Relaxed surfaces of DyCo2In (Pmma)

Miller indices refer to the conventional cell with roughly a = 5.0 Å, b = 4.0 Å, c = 7.1 Å. A slab's termination, or an adsorbate's site, needn't be the most stable one. Unless it was free, the lattice is the bulk crystal's, which may come from another functional.

A (001) slab (4 Co, 2 Dy and 2 In atoms, net moment 5.1 μB), relaxed in RPBE:
8
Lattice="4.0326 0 0 0 5.0927 0 0 0 20.4616" pbc="T T F"
In 2.016 1.273 7.682
Dy 0 3.82 8.155
Co 0 1.273 9.712
Co 2.016 0 10.231
Co 2.016 2.546 10.231
Co 0 3.82 10.749
Dy 0 1.273 12.307
In 2.016 3.82 12.78

A (001) slab with N added as an adsorbate (8 Co, 4 Dy, 4 In and 1 N atoms, net moment 11 μB), relaxed in RPBE with the first 10 atoms held:
17
Lattice="4.0326 5.0927 0 -4.0326 5.0927 0 0 0 20.4616" pbc="T T F"
In -2.016 6.366 6.432
In 2.016 6.366 6.432
Dy 0 3.82 6.905
Dy 0 8.912 6.905
Co 0 1.273 8.462
Co 0 6.366 8.462
Co -2.016 2.546 8.981
Co 2.016 2.546 8.981
Co -2.016 5.093 8.981
Co 2.016 5.093 8.981
Co -0.004 3.826 9.514
Co 0.004 8.918 9.514
Dy -0.157 1.305 11.263
Dy 0.157 6.398 11.263
In 2.016 3.702 11.492
In -2.016 3.978 11.73
N 2.016 6.933 12.18

A (001) slab with N added as an adsorbate (8 Co, 4 Dy, 4 In and 1 N atoms, net moment 10.7 μB), relaxed in RPBE with the first 10 atoms held:
17
Lattice="4.0326 5.0927 0 -4.0326 5.0927 0 0 0 20.4616" pbc="T T F"
In -2.016 6.366 6.432
In 2.016 6.366 6.432
Dy 0 3.82 6.905
Dy 0 8.912 6.905
Co 0 1.273 8.462
Co 0 6.366 8.462
Co -2.016 2.546 8.981
Co 2.016 2.546 8.981
Co -2.016 5.093 8.981
Co 2.016 5.093 8.981
Co 0 3.82 9.546
Co 0 8.912 9.546
Dy 0.007 1.273 11.22
Dy -0.007 6.366 11.22
In -2.016 3.758 11.638
In 2.016 3.881 11.638
N 2.016 6.366 12.003

A (001) slab with N added as an adsorbate (8 Co, 4 Dy, 4 In and 1 N atoms, net moment 11.4 μB), relaxed in RPBE with the first 10 atoms held:
17
Lattice="4.0326 5.0927 0 -4.0326 5.0927 0 0 0 20.4616" pbc="T T F"
In -2.016 6.366 6.432
In 2.016 6.366 6.432
Dy 0 3.82 6.905
Dy 0 8.912 6.905
Co 0 1.273 8.462
Co 0 6.366 8.462
Co -2.016 2.546 8.981
Co 2.016 2.546 8.981
Co -2.016 5.093 8.981
Co 2.016 5.093 8.981
Co 0 3.819 9.452
Co 0 8.911 9.592
Dy 0 1.002 11.206
Dy 0 6.635 11.207
N 0 8.912 11.571
In -1.718 3.818 11.669
In 1.718 3.818 11.669

A (001) slab with O added as an adsorbate (8 Co, 4 Dy, 4 In and 1 O atoms, net moment 10.7 μB), relaxed in RPBE with the first 10 atoms held:
17
Lattice="4.0326 5.0927 0 -4.0326 5.0927 0 0 0 20.4616" pbc="T T F"
In -2.016 6.366 6.432
In 2.016 6.366 6.432
Dy 0 3.82 6.905
Dy 0 8.912 6.905
Co 0 1.273 8.462
Co 0 6.366 8.462
Co -2.016 2.546 8.981
Co 2.016 2.546 8.981
Co -2.016 5.093 8.981
Co 2.016 5.093 8.981
Co -0.013 3.836 9.526
Co 0.013 8.929 9.526
Dy -0.223 1.332 11.224
Dy 0.223 6.425 11.224
In 2.016 3.645 11.479
In -2.017 4.115 11.635
O 2.016 7.014 12.233

A (001) slab with O added as an adsorbate (8 Co, 4 Dy, 4 In and 1 O atoms, net moment 10.5 μB), relaxed in RPBE with the first 10 atoms held:
17
Lattice="4.0326 5.0927 0 -4.0326 5.0927 0 0 0 20.4616" pbc="T T F"
In -2.016 6.366 6.432
In 2.016 6.366 6.432
Dy 0 3.82 6.905
Dy 0 8.912 6.905
Co 0 1.273 8.462
Co 0 6.366 8.462
Co -2.016 2.546 8.981
Co 2.016 2.546 8.981
Co -2.016 5.093 8.981
Co 2.016 5.093 8.981
Co 0 3.82 9.557
Co 0 8.912 9.557
Dy -0.191 1.273 11.22
Dy 0.191 6.366 11.22
In 2.016 3.611 11.546
In -2.016 4.029 11.546
O 2.016 6.366 12.271

A (001) slab with C added as an adsorbate (1 C, 8 Co, 4 Dy and 4 In atoms, net moment 10.5 μB), relaxed in RPBE with the first 10 atoms held:
17
Lattice="4.0326 5.0927 0 -4.0326 5.0927 0 0 0 20.4616" pbc="T T F"
In -2.016 6.366 6.432
In 2.016 6.366 6.432
Dy 0 3.82 6.905
Dy 0 8.912 6.905
Co 0 1.273 8.462
Co 0 6.366 8.462
Co -2.016 2.546 8.981
Co 2.016 2.546 8.981
Co -2.016 5.093 8.981
Co 2.016 5.093 8.981
Co -0.001 8.912 9.478
Co 0 3.82 9.625
Dy -0.004 1.387 11.171
Dy -0.004 6.253 11.171
C -0.003 3.82 11.456
In -2.257 3.82 11.691
In 2.252 3.82 11.694

A (001) slab with C added as an adsorbate (1 C, 8 Co, 4 Dy and 4 In atoms, net moment 8.5 μB), relaxed in RPBE with the first 10 atoms held:
17
Lattice="4.0326 5.0927 0 -4.0326 5.0927 0 0 0 20.4616" pbc="T T F"
In -2.016 6.366 6.432
In 2.016 6.366 6.432
Dy 0 3.82 6.905
Dy 0 8.912 6.905
Co 0 1.273 8.462
Co 0 6.366 8.462
Co -2.016 2.546 8.981
Co 2.016 2.546 8.981
Co -2.016 5.093 8.981
Co 2.016 5.093 8.981
Co 0.065 3.874 9.502
Co 0.065 8.858 9.502
C 2.791 6.366 9.991
Dy 0.43 6.366 11.08
Dy 0.621 1.273 11.287
In -1.649 3.777 11.608
In 2.383 3.862 11.608

A (001) slab with CH3 added as an adsorbate (1 C, 8 Co, 4 Dy, 3 H and 4 In atoms, net moment 10.4 μB), relaxed in RPBE with the first 10 atoms held:
20
Lattice="4.0326 5.0927 0 -4.0326 5.0927 0 0 0 20.4616" pbc="T T F"
In -2.016 6.366 6.432
In 2.016 6.366 6.432
Dy 0 3.82 6.905
Dy 0 8.912 6.905
Co 0 1.273 8.462
Co 0 6.366 8.462
Co -2.016 2.546 8.981
Co 2.016 2.546 8.981
Co -2.016 5.093 8.981
Co 2.016 5.093 8.981
Co -0.004 3.826 9.523
Co 0.004 8.918 9.523
Dy -0.263 1.281 11.152
Dy 0.263 6.374 11.152
In 2.016 3.536 11.474
In -2.016 4.13 11.486
C 2.021 6.376 13.148
H 1.156 5.813 13.561
H 2.881 5.805 13.561
H 2.025 7.336 13.69

A (001) slab with H added as an adsorbate (8 Co, 4 Dy, 1 H and 4 In atoms, net moment 10.4 μB), relaxed in RPBE with the first 10 atoms held:
17
Lattice="4.0326 5.0927 0 -4.0326 5.0927 0 0 0 20.4616" pbc="T T F"
In -2.016 6.366 6.432
In 2.016 6.366 6.432
Dy 0 3.82 6.905
Dy 0 8.912 6.905
Co 0 1.273 8.462
Co 0 6.366 8.462
Co -2.016 2.546 8.981
Co 2.016 2.546 8.981
Co -2.016 5.093 8.981
Co 2.016 5.093 8.981
Co -0.013 3.801 9.518
Co 0.013 8.894 9.518
Dy 0.125 1.242 11.097
Dy -0.125 6.334 11.097
In 2.016 3.899 11.516
In -2.016 3.637 11.573
H -2.016 5.681 12.175

A (001) slab (8 Co, 4 Dy and 4 In atoms), relaxed in RPBE:
16
Lattice="4.0274 0 0 0 5.0925 0 0 0 27.7559" pbc="T T F"
In 2.014 1.273 7.691
Dy 0 3.819 8.187
Co 0 1.273 9.662
Co 2.014 2.56 10.225
Co 2.014 5.079 10.225
Co 0 3.819 10.822
Dy 0 1.273 12.28
In 2.014 3.819 12.768
In 2.014 1.273 14.988
Dy 0 3.819 15.476
Co 0 1.273 16.934
Co 2.014 0.014 17.53
Co 2.014 2.532 17.53
Co 0 3.819 18.093
Dy 0 1.273 19.569
In 2.014 3.819 20.065

A (001) slab with N added as an adsorbate (16 Co, 8 Dy, 8 In and 1 N atoms, net moment 1.7 μB), relaxed in RPBE with the first 20 atoms held:
33
Lattice="4.0274 5.0925 0 -4.0274 5.0925 0 0 0 27.7559" pbc="T T F"
In -2.014 6.366 6.441
In 2.014 6.366 6.441
Dy 0 3.819 6.937
Dy 0 8.912 6.937
Co 0 1.273 8.412
Co 0 6.366 8.412
Co -2.014 2.56 8.975
Co 2.014 2.56 8.975
Co -2.014 5.079 8.975
Co 2.014 5.079 8.975
Co 0 3.819 9.572
Co 0 8.912 9.572
Dy 0 1.273 11.03
Dy 0 6.366 11.03
In -2.014 3.819 11.518
In 2.014 3.819 11.518
In -2.014 6.366 13.738
In 2.014 6.366 13.738
Dy 0 3.819 14.226
Dy 0 8.912 14.226
Co 0.004 1.273 15.732
Co -0.004 6.366 15.732
Co -2.014 7.619 16.243
Co -2.014 2.586 16.251
Co -2.014 5.082 16.269
Co 2.014 5.123 16.273
Co 0.007 3.834 16.843
Co -0.007 8.927 16.843
Dy -0.141 1.305 18.562
Dy 0.141 6.397 18.562
In 2.014 3.702 18.76
In -2.014 3.96 19.012
N 2.014 6.906 19.456

A (001) slab with N added as an adsorbate (16 Co, 8 Dy, 8 In and 1 N atoms, net moment 1.6 μB), relaxed in RPBE with the first 20 atoms held:
33
Lattice="4.0274 5.0925 0 -4.0274 5.0925 0 0 0 27.7559" pbc="T T F"
In -2.014 6.366 6.441
In 2.014 6.366 6.441
Dy 0 3.819 6.937
Dy 0 8.912 6.937
Co 0 1.273 8.412
Co 0 6.366 8.412
Co -2.014 2.56 8.975
Co 2.014 2.56 8.975
Co -2.014 5.079 8.975
Co 2.014 5.079 8.975
Co 0 3.819 9.572
Co 0 8.912 9.572
Dy 0 1.273 11.03
Dy 0 6.366 11.03
In -2.014 3.819 11.518
In 2.014 3.819 11.518
In -2.014 6.366 13.738
In 2.014 6.366 13.738
Dy 0 3.819 14.226
Dy 0 8.912 14.226
Co 0.021 1.273 15.723
Co -0.021 6.366 15.723
Co -2.014 2.552 16.24
Co 2.014 5.087 16.24
Co 2.014 2.566 16.264
Co -2.014 5.073 16.264
Co 0 3.819 16.868
Co 0 8.912 16.868
Dy 0.012 1.273 18.511
Dy -0.012 6.366 18.511
In -2.014 3.751 18.92
In 2.014 3.888 18.92
N 2.014 6.366 19.273

A (001) slab with O added as an adsorbate (16 Co, 8 Dy, 8 In and 1 O atoms, net moment 1.3 μB), relaxed in RPBE with the first 20 atoms held:
33
Lattice="4.0274 5.0925 0 -4.0274 5.0925 0 0 0 27.7559" pbc="T T F"
In -2.014 6.366 6.441
In 2.014 6.366 6.441
Dy 0 3.819 6.937
Dy 0 8.912 6.937
Co 0 1.273 8.412
Co 0 6.366 8.412
Co -2.014 2.56 8.975
Co 2.014 2.56 8.975
Co -2.014 5.079 8.975
Co 2.014 5.079 8.975
Co 0 3.819 9.572
Co 0 8.912 9.572
Dy 0 1.273 11.03
Dy 0 6.366 11.03
In -2.014 3.819 11.518
In 2.014 3.819 11.518
In -2.014 6.366 13.738
In 2.014 6.366 13.738
Dy 0 3.819 14.226
Dy 0 8.912 14.226
Co -0.009 1.28 15.727
Co 0.01 6.374 15.728
Co -2.013 2.596 16.244
Co -2.013 5.1 16.243
Co -2.014 7.612 16.229
Co 2.014 5.113 16.299
Co -0.005 3.841 16.861
Co 0.005 8.933 16.861
Dy -0.214 1.324 18.518
Dy 0.215 6.418 18.518
In 2.013 3.61 18.741
In -2.012 4.096 18.91
O 2.014 6.955 19.522

A (001) slab with O added as an adsorbate (16 Co, 8 Dy, 8 In and 1 O atoms, net moment 1.3 μB), relaxed in RPBE with the first 20 atoms held:
33
Lattice="4.0274 5.0925 0 -4.0274 5.0925 0 0 0 27.7559" pbc="T T F"
In -2.014 6.366 6.441
In 2.014 6.366 6.441
Dy 0 3.819 6.937
Dy 0 8.912 6.937
Co 0 1.273 8.412
Co 0 6.366 8.412
Co -2.014 2.56 8.975
Co 2.014 2.56 8.975
Co -2.014 5.079 8.975
Co 2.014 5.079 8.975
Co 0 3.819 9.572
Co 0 8.912 9.572
Dy 0 1.273 11.03
Dy 0 6.366 11.03
In -2.014 3.819 11.518
In 2.014 3.819 11.518
In -2.014 6.366 13.738
In 2.014 6.366 13.738
Dy 0 3.819 14.226
Dy 0 8.912 14.226
Co -0.009 1.273 15.724
Co 0.009 6.366 15.724
Co -2.014 5.106 16.223
Co -2.014 7.626 16.223
Co -2.014 2.559 16.275
Co 2.014 5.08 16.275
Co 0 3.819 16.878
Co 0 8.912 16.878
Dy -0.203 1.273 18.523
Dy 0.203 6.366 18.523
In 2.014 3.583 18.801
In -2.014 4.056 18.801
O 2.014 6.366 19.579

A (001) slab (16 Co, 8 Dy and 8 In atoms), relaxed in RPBE with the first 20 atoms held:
32
Lattice="4.0274 5.0925 0 -4.0274 5.0925 0 0 0 27.7559" pbc="T T F"
In -2.014 6.366 6.441
In 2.014 6.366 6.441
Dy 0 3.819 6.937
Dy 0 8.912 6.937
Co 0 1.273 8.412
Co 0 6.366 8.412
Co -2.014 2.56 8.975
Co 2.014 2.56 8.975
Co -2.014 5.079 8.975
Co 2.014 5.079 8.975
Co 0 3.819 9.572
Co 0 8.912 9.572
Dy 0 1.273 11.03
Dy 0 6.366 11.03
In -2.014 3.819 11.518
In 2.014 3.819 11.518
In -2.014 6.366 13.738
In 2.014 6.366 13.738
Dy 0 3.819 14.226
Dy 0 8.912 14.226
Co 0 1.275 15.685
Co 0 6.367 15.685
Co -2.014 5.109 16.284
Co 2.014 5.109 16.284
Co -2.014 7.627 16.284
Co 2.014 7.627 16.284
Co 0 3.823 16.845
Co 0 8.916 16.845
Dy -0.001 1.277 18.319
Dy 0.001 6.37 18.319
In -2.014 3.824 18.823
In 2.014 3.823 18.822

A (001) slab with C added as an adsorbate (1 C, 16 Co, 8 Dy and 8 In atoms, net moment 0.9 μB), relaxed in RPBE with the first 20 atoms held:
33
Lattice="4.0274 5.0925 0 -4.0274 5.0925 0 0 0 27.7559" pbc="T T F"
In -2.014 6.366 6.441
In 2.014 6.366 6.441
Dy 0 3.819 6.937
Dy 0 8.912 6.937
Co 0 1.273 8.412
Co 0 6.366 8.412
Co -2.014 2.56 8.975
Co 2.014 2.56 8.975
Co -2.014 5.079 8.975
Co 2.014 5.079 8.975
Co 0 3.819 9.572
Co 0 8.912 9.572
Dy 0 1.273 11.03
Dy 0 6.366 11.03
In -2.014 3.819 11.518
In 2.014 3.819 11.518
In -2.014 6.366 13.738
In 2.014 6.366 13.738
Dy 0 3.819 14.226
Dy 0 8.912 14.226
Co 0 1.29 15.698
Co 0 6.346 15.698
Co -2.02 5.091 16.271
Co 2.02 5.091 16.271
Co -2.006 7.619 16.271
Co 2.006 7.619 16.271
Co 0 8.9 16.824
Co 0 3.803 16.957
Dy 0 1.377 18.436
Dy 0 6.22 18.436
C 0 3.798 18.814
In -2.244 3.798 19.001
In 2.244 3.798 19.001

A (001) slab with C added as an adsorbate (1 C, 16 Co, 8 Dy and 8 In atoms, net moment 1.1 μB), relaxed in RPBE with the first 20 atoms held:
33
Lattice="4.0274 5.0925 0 -4.0274 5.0925 0 0 0 27.7559" pbc="T T F"
In -2.014 6.366 6.441
In 2.014 6.366 6.441
Dy 0 3.819 6.937
Dy 0 8.912 6.937
Co 0 1.273 8.412
Co 0 6.366 8.412
Co -2.014 2.56 8.975
Co 2.014 2.56 8.975
Co -2.014 5.079 8.975
Co 2.014 5.079 8.975
Co 0 3.819 9.572
Co 0 8.912 9.572
Dy 0 1.273 11.03
Dy 0 6.366 11.03
In -2.014 3.819 11.518
In 2.014 3.819 11.518
In -2.014 6.366 13.738
In 2.014 6.366 13.738
Dy 0 3.819 14.226
Dy 0 8.912 14.226
Co 0.089 1.274 15.83
Co -0.089 6.366 15.83
Co 2.014 2.857 16.054
Co -2.014 4.781 16.084
Co 2.014 5.181 16.34
Co 2.014 7.538 16.333
Co -0.002 3.808 16.887
C -2.014 6.375 16.931
Co 0.002 8.901 16.887
Dy 0.109 1.246 18.447
Dy -0.109 6.338 18.447
In -2.014 3.692 18.846
In 2.014 3.885 18.839

A (001) slab with CH3 added as an adsorbate (1 C, 16 Co, 8 Dy, 3 H and 8 In atoms, net moment 0.7 μB), relaxed in RPBE with the first 20 atoms held:
36
Lattice="4.0274 5.0925 0 -4.0274 5.0925 0 0 0 27.7559" pbc="T T F"
In -2.014 6.366 6.441
In 2.014 6.366 6.441
Dy 0 3.819 6.937
Dy 0 8.912 6.937
Co 0 1.273 8.412
Co 0 6.366 8.412
Co -2.014 2.56 8.975
Co 2.014 2.56 8.975
Co -2.014 5.079 8.975
Co 2.014 5.079 8.975
Co 0 3.819 9.572
Co 0 8.912 9.572
Dy 0 1.273 11.03
Dy 0 6.366 11.03
In -2.014 3.819 11.518
In 2.014 3.819 11.518
In -2.014 6.366 13.738
In 2.014 6.366 13.738
Dy 0 3.819 14.226
Dy 0 8.912 14.226
Co -0.017 1.275 15.723
Co 0.011 6.366 15.727
Co -2.016 5.124 16.205
Co -2.015 7.606 16.204
Co -2.018 2.561 16.317
Co 2.01 5.076 16.319
Co -0.002 3.811 16.862
Co -0.002 8.914 16.862
Dy -0.291 1.267 18.454
Dy 0.269 6.361 18.462
In 2.01 3.47 18.731
In -2.015 4.154 18.728
C 1.945 6.402 20.429
H 1.265 7.187 20.822
H -1.124 1.551 20.935
H 1.616 5.46 20.907

A (001) slab with H added as an adsorbate (16 Co, 8 Dy, 1 H and 8 In atoms, net moment 0.6 μB), relaxed in RPBE with the first 20 atoms held:
33
Lattice="4.0274 5.0925 0 -4.0274 5.0925 0 0 0 27.7559" pbc="T T F"
In -2.014 6.366 6.441
In 2.014 6.366 6.441
Dy 0 3.819 6.937
Dy 0 8.912 6.937
Co 0 1.273 8.412
Co 0 6.366 8.412
Co -2.014 2.56 8.975
Co 2.014 2.56 8.975
Co -2.014 5.079 8.975
Co 2.014 5.079 8.975
Co 0 3.819 9.572
Co 0 8.912 9.572
Dy 0 1.273 11.03
Dy 0 6.366 11.03
In -2.014 3.819 11.518
In 2.014 3.819 11.518
In -2.014 6.366 13.738
In 2.014 6.366 13.738
Dy 0 3.819 14.226
Dy 0 8.912 14.226
Co -0.002 1.277 15.699
Co 0.005 6.368 15.705
Co -2.013 5.093 16.246
Co -2.012 2.581 16.252
Co 2.015 5.102 16.285
Co -2.014 7.612 16.278
Co -0.009 3.844 16.859
Co 0.01 8.933 16.859
Dy -0.144 1.313 18.373
Dy 0.151 6.404 18.376
In 2.016 3.718 18.792
In -2.012 4.035 18.858
H 2.017 7.049 19.48

A (001) slab (8 Co, 4 Dy and 4 In atoms), relaxed in r2SCAN:
16
Lattice="3.9968 0 0 0 4.9701 0 0 0 27.6954" pbc="T T F"
In 1.998 1.243 7.724
Dy 0 3.728 8.069
Co 0 1.243 9.695
Co 1.998 2.497 10.229
Co 1.998 4.958 10.229
Co 0 3.728 10.77
Dy 0 1.243 12.327
In 1.998 3.728 12.742
In 1.998 1.243 14.953
Dy 0 3.728 15.368
Co 0 1.243 16.925
Co 1.998 0.012 17.467
Co 1.998 2.473 17.467
Co 0 3.728 18
Dy 0 1.243 19.627
In 1.998 3.728 19.971
